Relaxed surfaces of RbGaSe3 (P21/c)

Miller indices refer to the conventional cell with roughly a = 7.4 Å, b = 12.6 Å, c = 6.6 Å, beta = 105.5°. A slab's termination, or an adsorbate's site, needn't be the most stable one. Unless it was free, the lattice is the bulk crystal's, which may come from another functional.

A (100) slab (8 Ga, 8 Rb and 24 Se atoms), relaxed in r2SCAN+rVV10:
40
Lattice="6.7406 0 0 0 12.5417 0 0 0 29.455" pbc="T T F"
Se 5.112 2.174 7.968
Se 1.742 4.096 7.968
Se 6.695 0.857 9.165
Se 3.325 5.414 9.165
Rb 0.242 6.903 9.456
Rb 3.613 11.909 9.456
Ga 1.11 2.84 9.922
Ga 4.48 3.431 9.922
Se 4.159 8.445 10.952
Se 0.789 10.367 10.952
Se 2.935 2.204 11.329
Se 6.305 4.067 11.329
Ga 5.997 9.107 12.316
Ga 2.626 9.706 12.316
Rb 0.03 0.931 12.96
Rb 3.401 5.34 12.96
Se 0.414 7.147 13.148
Se 3.784 11.666 13.148
Se 2.031 8.469 14.299
Se 5.401 10.343 14.299
Se 3.797 2.199 15.156
Se 0.426 4.072 15.156
Se 5.414 0.876 16.307
Se 2.043 5.395 16.307
Rb 5.797 7.202 16.495
Rb 2.427 11.611 16.495
Ga 6.572 2.836 17.139
Ga 3.201 3.435 17.139
Se 2.893 8.475 18.126
Se 6.263 10.338 18.126
Se 1.668 2.174 18.503
Se 5.039 4.097 18.503
Ga 4.718 9.111 19.533
Ga 1.347 9.701 19.533
Rb 5.585 0.632 19.999
Rb 2.215 5.638 19.999
Se 5.873 7.128 20.29
Se 2.503 11.685 20.29
Se 0.715 8.445 21.487
Se 4.086 10.367 21.487

A (10-2) slab (16 Ga, 16 Rb and 48 Se atoms), relaxed in r2SCAN+rVV10 with the first 28 atoms held:
80
Lattice="12.5417 0 0 0 14.8577 0 0 0 28.431" pbc="T T F"
Se 2.189 3.409 11.966
Se 4.082 10.838 11.966
Ga 9.703 0.498 12.123
Ga 9.11 7.927 12.123
Ga 3.432 5.168 13.054
Ga 2.839 12.597 13.054
Se 8.459 2.257 13.212
Se 10.353 9.686 13.212
Rb 11.554 4.34 13.572
Se 8.387 6.164 13.556
Rb 7.258 11.769 13.572
Se 10.426 13.592 13.556
Se 5.388 4.088 13.975
Se 0.883 11.517 13.975
Se 7.154 0.697 14.456
Se 11.659 8.125 14.456
Rb 0.988 0.445 14.859
Se 2.116 6.05 14.875
Rb 5.283 7.874 14.859
Se 4.155 13.479 14.875
Se 4.082 2.528 15.219
Se 2.189 9.957 15.219
Ga 9.703 7.045 15.377
Ga 9.11 14.474 15.377
Ga 2.839 4.287 16.307
Ga 3.432 11.716 16.307
Se 10.353 1.376 16.465
Se 8.459 8.805 16.465
Se 3.76 5.843 7.801
Se 2.511 13.271 7.801
Se 4.517 0.458 8.264
Rb 2.037 2.77 8.311
Se 1.754 7.887 8.264
Rb 4.234 10.199 8.311
Se 6.148 2.481 8.78
Se 0.123 9.91 8.78
Ga 8.131 1.597 9.513
Ga 10.681 9.026 9.513
Se 9.99 3.055 9.729
Se 8.822 10.484 9.729
Rb 6.846 5.716 9.799
Ga 2.742 6.303 9.818
Rb 11.967 13.145 9.799
Ga 3.529 13.732 9.818
Se 10.418 6.894 10.364
Se 8.395 14.323 10.364
Se 0.913 4.989 10.71
Se 5.358 12.418 10.71
Se 11.501 1.694 10.975
Se 7.311 9.123 10.975
Se 4.153 6.962 11.656
Se 2.118 14.391 11.656
Rb 5.15 1.259 11.867
Rb 1.121 8.688 11.867
Rb 7.391 3.526 16.564
Rb 11.421 10.955 16.564
Se 10.424 5.252 16.775
Se 8.389 12.68 16.775
Se 1.04 3.091 17.456
Se 5.231 10.52 17.456
Se 7.184 7.225 17.721
Se 11.629 14.654 17.721
Se 4.147 5.32 18.067
Se 2.124 12.749 18.067
Ga 9.012 5.91 18.613
Rb 0.575 6.498 18.632
Ga 9.8 13.339 18.613
Rb 5.696 13.927 18.632
Se 2.551 1.73 18.702
Se 3.72 9.158 18.702
Ga 4.411 3.188 18.918
Ga 1.86 10.617 18.918
Se 6.394 2.304 19.651
Se 12.419 9.733 19.651
Rb 10.505 2.015 20.12
Rb 8.308 9.443 20.12
Se 8.025 4.327 20.167
Se 10.788 11.756 20.167
Se 10.03 6.371 20.63
Se 8.782 13.8 20.63

A (101) slab (12 Ga, 12 Rb and 36 Se atoms), relaxed in r2SCAN+rVV10 with the first 20 atoms held:
60
Lattice="10.869 0 0 0 12.5417 0 0 0 28.5776" pbc="T T F"
Se 3.97 2.116 12.407
Ga 5.992 3.432 12.397
Se 0.899 7.154 12.582
Se 9.665 10.353 12.857
Rb 0.648 0.988 12.986
Rb 5.893 11.554 13.368
Se 7.745 2.189 13.497
Se 5.642 5.388 13.772
Se 2.571 10.426 13.948
Ga 0.548 9.11 13.957
Ga 3.46 2.839 14.62
Se 1.437 4.155 14.63
Se 9.235 11.659 14.806
Se 7.132 8.459 15.08
Rb 8.984 5.283 15.209
Rb 3.36 7.258 15.592
Se 5.212 4.082 15.721
Se 3.109 0.883 15.995
Se 0.038 8.387 16.171
Ga 8.885 9.703 16.181
Se 9.107 2.06 7.987
Se 7.45 8.851 8.171
Se 2.291 2.145 8.38
Ga 0.307 3.145 8.373
Se 3.779 10.607 8.434
Rb 5.569 1.101 8.638
Rb 0.158 11.771 8.937
Se 10.768 5.346 9.243
Ga 5.586 9.456 9.494
Se 7.637 10.804 9.66
Ga 8.469 2.883 10.132
Se 6.475 4.192 10.182
Se 3.321 11.76 10.476
Rb 3.063 5.1 10.638
Se 1.235 8.501 10.648
Rb 8.399 7.307 11.15
Se 10.24 4.121 11.221
Se 8.226 0.921 11.531
Se 5.027 8.364 11.515
Ga 3.028 9.714 11.715
Ga 0.98 3.443 16.862
Se 6.651 7.192 17.047
Se 9.85 2.093 17.062
Rb 6.478 1.036 17.428
Se 4.637 10.392 17.356
Se 2.773 2.231 17.929
Rb 0.945 11.371 17.939
Se 0.687 5.489 18.102
Ga 6.408 9.153 18.446
Se 8.402 10.463 18.396
Se 7.24 4.533 18.918
Ga 9.291 3.185 19.084
Se 4.109 11.617 19.334
Rb 3.85 5.5 19.641
Rb 9.308 7.372 19.939
Se 0.229 4.336 20.144
Se 1.717 8.416 20.197
Ga 3.701 9.415 20.205
Se 7.427 2.58 20.407
Se 5.77 8.331 20.591
